Relaxed structures: amorphous In76Zn18Hf6 oxide

A learned potential made each cell by melting and quenching, and DFT then relaxed it at 0 K.

A cell of the glass, with its volume free (Hf2In32O60Zn8), relaxed in r2SCAN+rVV10:
102
Lattice="11.0264 0 0 0 11.0264 0 0 0 11.0264" pbc="T T T"
In 4.692 1.904 0.029
In 8.45 7.449 0.035
O 3.011 0.561 0.148
O 10.381 6.154 0.194
In 10.146 4.053 0.288
O 0.169 0.388 0.462
O 8.838 2.324 0.497
O 3.793 3.755 0.604
In 3.043 7.191 0.615
Zn 6.243 9.854 0.551
In 5.619 5.036 0.654
O 9.991 8.577 1.199
Zn 3.347 10.193 1.447
O 7.903 10.767 1.488
O 1.889 8.883 1.626
In 2.141 3.865 1.794
O 1.835 5.925 1.914
O 4.55 6.394 1.966
O 7.404 7.556 1.961
O 5.421 1.68 2.081
O 5.181 9.73 2.108
In 10.918 6.724 2.191
Zn 0.178 0.917 2.292
In 7.648 1.867 2.258
O 10.02 4.708 2.349
O 6.681 4.249 2.449
In 8.691 9.074 2.778
O 1.052 2.54 2.918
Zn 5.485 7.889 2.92
O 2.756 0.063 3.221
O 9.531 1.631 3.303
In 7.84 5.8 3.416
In 4.877 0.147 3.573
O 3.264 4.083 3.627
O 0.093 10.356 3.576
In 5.215 3.246 3.679
O 9.463 7.19 3.728
O 3.631 8.28 3.772
Hf 1.853 9.311 3.788
In 3.027 6.223 3.851
In 10.343 3.512 4.04
O 1.064 7.362 4.075
O 6.828 1.72 4.273
O 6.352 6.867 4.549
O 8.498 10.147 4.478
In 2.268 2.114 4.59
O 8.539 4.338 4.767
O 4.235 1.623 4.892
Hf 10.063 0.361 4.983
O 5.546 9.789 5.034
O 0.289 1.94 5.426
O 0.234 4.741 5.535
In 10.669 6.734 5.55
In 7.032 0.039 5.687
O 5.503 3.863 5.719
O 2.287 9.67 5.765
In 7.489 3.048 5.941
O 3.64 6.565 5.87
Zn 7.173 7.832 6.02
In 4.097 8.609 5.998
Zn 5.338 5.722 6.091
O 8.719 1.353 6.269
O 2.592 3.028 6.463
O 8.837 6.931 6.559
O 10.499 10.364 6.713
In 4.425 2.373 7.011
In 0.709 3.467 7.137
O 7.606 9.487 7.083
O 5.981 1.052 7.256
O 0.346 7.758 7.36
Zn 1.214 9.586 7.351
O 6.241 6.72 7.537
O 7.193 3.844 7.804
In 9.464 8.756 7.778
Zn 9.817 0.793 7.923
O 4.736 9.161 8.018
In 8.01 5.704 8.283
O 0.114 2.019 8.512
O 1.342 4.935 8.515
In 6.614 10.509 8.611
O 1.707 10.458 9.027
O 8.225 0.853 9.123
O 3.517 2.392 9.079
O 9.244 7.194 9.138
In 0.226 6.502 9.21
O 9.345 4.311 9.374
In 5.475 7.473 9.367
In 7.821 2.869 9.537
In 3.658 10.157 9.54
O 10.019 9.862 9.552
In 2.904 4.308 9.693
In 1.443 1.423 9.983
O 4.096 5.961 10.106
O 7.097 8.922 10.077
O 5.47 0.146 10.195
O 1.594 7.721 10.16
O 6.926 6.115 10.347
O 6.191 3.262 10.657
O 4.318 8.654 10.809
In 9.145 0.201 10.908
In 0.568 9.35 10.922
O 1.135 3.361 10.993

A cell of the glass, with its volume free (Hf3In30O58Zn7), relaxed in r2SCAN+rVV10:
98
Lattice="10.8484 0 0 0 10.8484 0 0 0 10.8484" pbc="T T T"
O 1.258 8.911 0.016
O 4.521 2.727 0.178
In 5.362 6.87 0.239
Zn 8.792 1.099 0.771
Hf 6.247 3.553 0.853
O 8.95 8.078 0.871
In 2.87 10.083 0.884
In 5.717 0.496 0.997
In 0.864 2.113 1.013
In 3.184 4.262 1.002
In 8.639 6.052 1.044
O 3.68 8.037 1.028
O 1.948 6.013 1.148
O 7.435 10.248 1.146
In 10.643 9.137 1.515
O 6.717 7.016 1.797
O 7.722 4.39 2.006
O 0.746 0.141 2.111
O 4.948 4.815 2.061
O 2.595 2.632 2.356
O 0.27 3.631 2.407
O 4.167 10.61 2.391
O 5.915 2.008 2.536
Zn 0.622 5.643 2.453
O 8.988 1.581 2.745
In 7.467 8.794 2.725
In 2.806 7.277 2.85
O 9.678 5.939 2.991
O 0.838 7.907 2.973
In 9.284 3.747 3.343
O 9.457 9.378 3.339
In 4.023 1.624 3.424
In 6.442 5.599 3.433
In 10.398 0.375 3.84
O 2.187 5.399 3.896
In 7.301 1.38 4.055
O 4.462 7.326 4.087
O 6.585 10.124 4.121
In 1.567 3.314 4.181
O 7.64 7.184 4.248
In 9.878 7.591 4.425
O 7.597 3.48 4.489
In 4.66 9.381 4.854
O 1.038 1.307 5.036
O 3.635 3.209 5.023
O 10.537 3.731 5.146
O 3.875 0.508 5.153
In 3.838 5.381 5.202
O 9.111 0.743 5.501
O 5.892 5.305 5.474
O 2.739 8.967 5.712
O 6.501 1.378 6.017
O 0.186 6.995 6.101
O 8.684 8.616 6.157
In 7.013 7.144 6.296
In 7.547 10.362 6.427
In 7.428 3.754 6.505
Zn 10.369 5.227 6.493
In 2.108 10.823 6.458
In 4.587 2.034 6.614
In 10.404 2.115 6.643
O 5.804 9.018 6.654
O 8.48 5.547 6.856
O 3.168 5.772 7.116
In 2.088 7.617 7.168
Zn 10.046 8.177 7.48
O 0.774 9.297 7.718
O 3.815 0.448 7.838
O 0.967 1.139 7.838
O 0.112 3.917 7.801
O 8.699 2.592 7.851
O 6.028 3.153 7.937
O 3.488 3.276 8.101
O 6.255 6.442 8.102
In 4.977 4.906 8.546
In 1.874 4.523 8.582
In 4.994 9.557 8.618
O 7.268 10.6 8.612
Zn 7.253 1.733 8.834
Zn 8.047 6.042 8.834
O 1.151 6.48 8.882
O 8.804 7.902 8.888
O 3.334 8.293 8.888
In 0.476 10.607 9.34
Zn 9.752 3.534 9.38
In 3.346 1.743 9.554
O 9.178 5.203 10.122
O 3.763 5.712 10.125
O 6.149 8.493 10.092
Hf 8.031 9.223 10.096
Hf 2.299 7.258 10.285
O 1.896 3.425 10.41
O 6.339 5.046 10.396
O 4.445 10.781 10.35
O 1.882 0.692 10.583
O 9.695 10.36 10.555
O 10.067 2.167 10.65
O 7.122 1.924 10.799

A cell of the glass, with its volume free (Hf2In32O59Zn7), relaxed in r2SCAN+rVV10:
100
Lattice="10.9519 0 0 0 10.9519 0 0 0 10.9519" pbc="T T T"
O 10.202 4.333 0.04
O 7.526 5.708 0.169
Hf 1.704 8.659 0.432
In 9.689 2.149 0.578
O 7.647 8.782 0.595
Zn 7.64 10.741 0.632
In 3.463 3.702 0.743
O 6.029 0.82 0.755
In 0.657 5.848 1.125
O 9.792 7.039 1.336
O 2.984 1.714 1.403
O 5.257 7.82 1.368
In 5.66 5.775 1.506
O 0.238 9.642 1.622
In 8.856 5.091 1.776
O 1.931 4.443 1.911
O 2.858 9.928 1.881
In 4.487 0.367 2.012
O 2.066 7.353 2.067
O 8.556 2.936 2.211
O 4.948 3.797 2.244
O 0.056 1.768 2.282
In 9.328 8.953 2.269
O 8.333 10.852 2.638
In 1.231 0.076 2.857
O 7.169 5.357 2.995
In 3.861 8.282 2.959
O 10.537 5.112 3.064
In 6.757 3.156 3.243
Zn 0.745 3.455 3.325
Zn 2.584 5.682 3.394
O 5.6 1.445 3.51
O 4.446 6.315 3.468
O 5.05 9.931 3.618
In 9.378 1.456 3.813
Zn 6.792 10.696 3.927
In 3.996 2.653 4.24
O 9.316 8.245 4.182
O 2.564 0.929 4.25
O 2.427 3.907 4.462
O 10.773 10.869 4.617
In 6.084 5.887 4.694
In 10.321 6.514 4.676
O 10.71 2.724 4.993
O 5.605 3.93 5.037
O 1.45 6.329 4.95
O 3.248 8.603 5.048
O 7.956 2.579 5.053
In 3.869 10.629 5.414
O 7.693 10.536 5.574
O 8.769 5.583 5.689
Zn 1.622 8.144 5.846
In 9.517 9.564 5.949
Zn 9.345 3.754 6.001
O 6.251 7.364 6.025
In 0.774 1.189 6.106
O 4.603 1.64 6.107
In 2.109 4.827 6.317
O 10.808 7.985 6.508
In 6.411 2.808 6.631
In 4.347 7.608 6.902
O 2.376 0.174 7.009
O 3.95 5.54 7.048
O 4.763 9.688 7.142
O 1.642 2.882 7.176
In 7.893 6.728 7.244
In 6.787 10.062 7.435
O 10.27 0.173 7.488
O 2.403 8.09 7.748
O 8.342 8.727 7.657
In 3.411 2.063 7.832
O 6.987 4.815 7.831
O 0.82 5.372 7.819
O 7.094 1.203 7.859
O 9.588 3.397 7.948
O 5.16 3.033 8.497
In 0.496 7.253 8.51
In 9.034 1.491 8.613
In 3.098 9.903 8.611
In 5.086 5.149 8.795
O 9.265 6.318 8.848
O 5.659 7.256 8.877
In 0.567 3.74 9.013
O 3.847 0.789 9.441
Zn 10.596 10.382 9.388
In 8.359 4.505 9.489
O 6.247 10.14 9.532
In 5.957 1.407 9.728
O 2.49 3.248 9.843
O 0.11 1.873 9.885
O 10.635 8.566 9.934
O 1.512 10.33 10.041
O 7.884 2.598 10.169
O 1.47 6.839 10.449
In 8.857 7.555 10.442
O 3.635 8.855 10.405
O 9.139 0.285 10.475
Hf 5.587 8.488 10.45
In 2.035 1.284 10.581
O 4.575 5.18 10.77

A cell of the glass, with its volume free (Hf3In30O58Zn7), relaxed in r2SCAN+rVV10:
98
Lattice="10.8301 0 0 0 10.8301 0 0 0 10.8301" pbc="T T T"
In 3.854 7.942 0.041
O 5.033 2.471 0.052
In 9.465 7.215 0.143
In 1.435 9.877 0.23
In 9.837 1.409 0.479
O 2.859 0.723 0.946
O 2.734 4.606 0.864
O 7.548 7.881 0.895
In 6.836 2.521 1.04
O 5.223 9.553 1.114
O 7.055 4.581 1.221
O 2.062 7.943 1.234
O 4.959 6.661 1.395
O 0.117 10.803 1.464
In 1.923 2.508 1.654
In 0.938 5.641 1.66
Zn 4.296 0.194 2.226
O 8.594 1.913 2.162
O 0.245 3.77 2.156
O 9.789 6.469 2.244
In 4.046 5.06 2.488
O 5.871 1.325 2.594
In 6.169 8.342 2.602
In 7.884 5.125 2.961
O 3.426 3.092 3.087
In 2.584 8.066 3.244
O 8.96 9.691 3.204
O 3.109 10.056 3.424
O 1.196 1.505 3.531
O 2.34 5.976 3.488
In 0.08 10.558 3.495
In 7.706 0.564 3.674
In 10.305 2.894 3.813
O 5.722 4.707 3.755
O 7.352 6.978 3.764
In 9.333 7.803 3.89
O 4.587 7.795 4.052
O 0.653 8.568 4.104
In 5.129 2.626 4.232
O 6.437 9.807 4.368
O 8.759 4.151 4.556
O 9.621 1.061 4.679
O 6.958 2.041 5.049
In 4.356 9.799 5.085
In 2.259 2.187 5.216
O 0.877 3.838 5.165
In 5.751 6.389 5.166
O 4.08 1.074 5.347
Zn 2.499 5.22 5.426
O 3.737 3.647 5.836
O 9.554 7.354 5.915
In 0.779 7.95 6.143
Hf 7.793 3.424 6.258
Zn 7.061 9.573 6.388
Zn 10.033 0.853 6.549
Zn 10.694 4.71 6.512
O 6.499 4.918 6.515
O 2.803 8.851 6.483
O 4.162 6.106 6.609
O 6.53 7.687 6.68
O 1.153 1.293 6.797
O 1.295 6.092 6.807
O 5.193 9.943 7.035
Zn 4.91 1.069 7.167
O 0.173 9.608 7.157
O 8.975 4.9 7.335
O 8.43 10.572 7.339
O 9.004 2.336 7.448
Hf 4.783 4.302 7.54
In 8.179 6.778 7.549
O 6.089 2.592 7.583
In 4.454 7.904 7.761
In 2.107 10.354 7.817
O 0.394 3.992 8.311
O 3.333 1.196 8.383
In 7.614 1.343 8.688
O 3.024 3.913 8.671
In 1.482 2.281 8.756
Hf 9.824 9.763 8.811
In 1.667 5.596 8.93
O 8.417 8.327 8.96
O 3.041 7.038 9.163
O 0.619 0.229 9.319
O 5.386 4.999 9.325
O 6.095 0.19 9.454
In 9.527 4.215 9.454
O 5.601 7.864 9.583
O 8.307 5.878 9.742
O 3.112 9.661 9.73
In 4.242 0.641 10.2
O 8.348 2.664 10.24
O 10.773 8.596 10.179
O 8.685 10.818 10.175
In 6.929 9.345 10.311
Zn 4.041 4.02 10.377
O 0.145 5.701 10.488
O 0.659 2.558 10.684
In 6.45 6.123 10.692

A cell of the glass, with its volume free (Hf2In32O60Zn8), relaxed in r2SCAN+rVV10:
102
Lattice="10.9657 0 0 0 10.9657 0 0 0 10.9657" pbc="T T T"
O 3.944 1.888 0.085
O 2.065 5.315 0.129
O 4.845 10.492 0.094
In 7.743 6.96 0.185
In 9.771 0.369 0.596
O 3.213 7.735 0.806
In 0.051 3.347 0.925
O 7.758 0.117 0.956
In 5.833 1.204 1.013
O 6.743 5.353 0.965
O 6.284 8.425 1.019
In 1.399 8.999 1.065
In 2.479 0.937 1.269
In 7.885 3.809 1.575
O 0.482 1.219 1.667
O 10.478 9.742 1.904
In 4.545 8.98 1.98
O 9.416 2.605 2.143
In 2.466 6.034 2.098
O 8.503 7.481 2.154
In 7.63 9.477 2.331
O 2.709 10.041 2.44
O 6.495 2.53 2.601
O 0.935 4.261 2.65
O 1.115 7.527 2.687
Zn 10.246 7.843 2.672
O 3.439 1.831 2.942
O 5.675 10.812 2.883
O 3.654 4.715 3.15
Zn 10.81 0.349 3.33
O 8.693 4.986 3.255
Zn 5.31 3.804 3.4
O 3.754 7.51 3.448
O 8.743 10.708 3.82
In 10.138 3.655 3.949
In 2.267 3.209 3.985
O 6.804 8.297 3.955
In 7.305 1.251 4.076
Hf 7.845 6.535 4.128
In 2.148 8.772 4.191
O 6.125 5.387 4.362
In 4.309 0.694 4.474
O 0.464 2.016 4.511
O 9.685 7.609 4.664
O 0.577 10.124 4.79
In 4.145 6.083 4.948
O 8.499 2.672 5.087
O 5.454 2.727 5.181
O 3.792 9.757 5.285
O 10.956 4.883 5.481
In 9.441 9.508 5.468
O 6.211 0.214 5.603
In 5.906 9.096 5.6
O 2.94 4.457 5.689
O 2.955 1.766 5.771
O 1.942 7.484 5.869
In 7.143 4.019 6.016
O 8.047 5.952 6.144
In 1.125 0.695 6.185
In 10.87 6.809 6.301
O 4.933 7.394 6.447
Zn 9.311 1.925 6.726
O 9.669 0.076 6.802
O 7.616 8.74 6.841
Hf 4.216 3.176 6.894
In 1.154 4.084 6.969
O 5.563 4.666 7.221
In 3.269 8.667 7.164
O 0.222 2.245 7.402
Zn 5.94 0.419 7.491
O 10.473 8.497 7.484
In 6.669 6.682 7.659
O 2.057 10.511 7.744
O 8.144 3.048 7.814
O 4.702 1.73 8.206
O 2.715 3.653 8.184
O 10.915 5.415 8.178
O 4.779 9.852 8.207
In 8.862 9.71 8.366
O 2.323 7.629 8.797
O 7.264 0.096 8.863
In 0.855 9.32 9.008
In 9.269 4.304 9.092
Zn 0.199 1.587 9.226
O 7.699 5.645 9.267
In 3.631 0.281 9.379
O 5.696 7.468 9.352
Zn 7.8 1.815 9.46
O 10.346 10.779 9.584
O 4.511 4.955 9.947
In 0.581 6.237 9.998
In 3.85 6.862 10.017
O 8.203 8.605 9.99
In 6.241 9.409 9.973
Zn 6.282 4.507 10.144
O 9.582 2.373 10.192
In 3.064 3.598 10.231
O 1.351 2.488 10.495
O 0.175 8.104 10.598
O 2.035 10.482 10.575
O 6.827 2.755 10.818
O 10.032 5.041 10.949

A cell of the glass, with its volume free (Hf3In30O58Zn7), relaxed in r2SCAN+rVV10:
98
Lattice="10.8222 0 0 0 10.8222 0 0 0 10.8222" pbc="T T T"
O 1.343 7.298 0.44
In 6.8 0.477 0.525
O 3.138 10.692 0.534
O 10.073 2.3 0.562
Zn 2.654 5.778 0.634
O 7.322 2.598 0.677
O 4.03 2.775 0.795
Zn 0.952 3.238 0.831
In 8.024 6.257 0.788
O 0.564 10.067 1.086
O 6.278 5.206 1.22
In 10.425 8.309 1.439
O 5.36 7.886 1.707
In 8.946 3.273 1.987
O 10.665 4.537 2.002
O 1.659 2.099 2.302
O 8.39 7.746 2.279
In 2.079 0.005 2.377
O 6.398 0.013 2.52
O 2.993 5.657 2.463
Zn 3.592 2.534 2.769
In 6.019 4.618 3.147
O 0.153 7.329 3.15
In 3.919 7.363 3.15
In 6.843 8.937 3.22
O 2.656 9 3.337
O 5.416 2.727 3.44
O 8.087 4.829 3.428
In 1.11 5.317 3.404
O 8.628 2.082 3.665
O 0.506 10.713 3.978
Zn 9.544 0.417 4.107
O 3.183 0.845 4.083
In 9.156 6.668 4.084
O 2.317 3.714 4.324
In 6.572 1.258 4.37
O 4.951 5.833 4.441
O 5.153 8.514 4.421
In 1.277 1.901 4.63
In 1.076 8.618 4.648
O 7.953 10.376 4.735
O 7.596 7.714 4.94
O 10.353 5.152 4.97
O 2.081 6.512 5.058
In 8.813 3.738 5.208
In 3.981 10.018 5.171
Hf 3.397 4.921 5.55
O 10.332 7.787 5.712
O 10.341 2.47 5.938
O 5.277 0.566 6.104
O 7.44 2.391 6.118
O 4.693 3.513 6.118
In 5.938 7.004 6.058
In 8.689 8.999 6.325
O 2.371 9.178 6.298
O 7.322 5.283 6.446
In 0.511 6.132 6.644
O 10.212 10.496 6.554
O 1.851 1.586 6.661
In 3.881 1.889 7.05
O 1.953 4.358 7.022
In 8.798 1.114 7.063
Zn 6.293 3.693 7.127
O 4.165 6.092 7.12
O 5.137 8.628 7.125
In 1.323 10.56 7.477
Zn 3.313 7.879 7.635
O 7.673 10.304 7.826
In 0.54 2.984 7.886
O 8.597 7.626 7.894
O 10.203 4.953 8.022
O 1.598 6.802 8.341
In 5.557 10.297 8.305
O 3.483 0.211 8.367
In 8.138 5.637 8.414
O 9.658 1.957 8.728
In 3.062 5.047 8.715
O 3.996 3.125 8.85
O 6.965 3.872 8.928
O 0.541 9.813 9.196
In 8.246 8.905 9.488
O 1.477 1.802 9.591
O 3.717 8.313 9.554
O 5.526 1.103 9.799
O 6.932 6.781 9.847
In 0.115 6.073 9.854
Zn 8.597 3.034 9.973
Hf 3.462 1.472 10.155
O 6.256 9.335 10.164
O 1.562 4.583 10.302
O 4.284 5.684 10.306
In 10.535 0.59 10.363
O 9.095 4.928 10.428
In 2.049 9.101 10.441
In 5.607 3.755 10.577
O 9.517 7.546 10.58
Hf 5.249 7.554 10.579
O 8.688 10.466 10.817
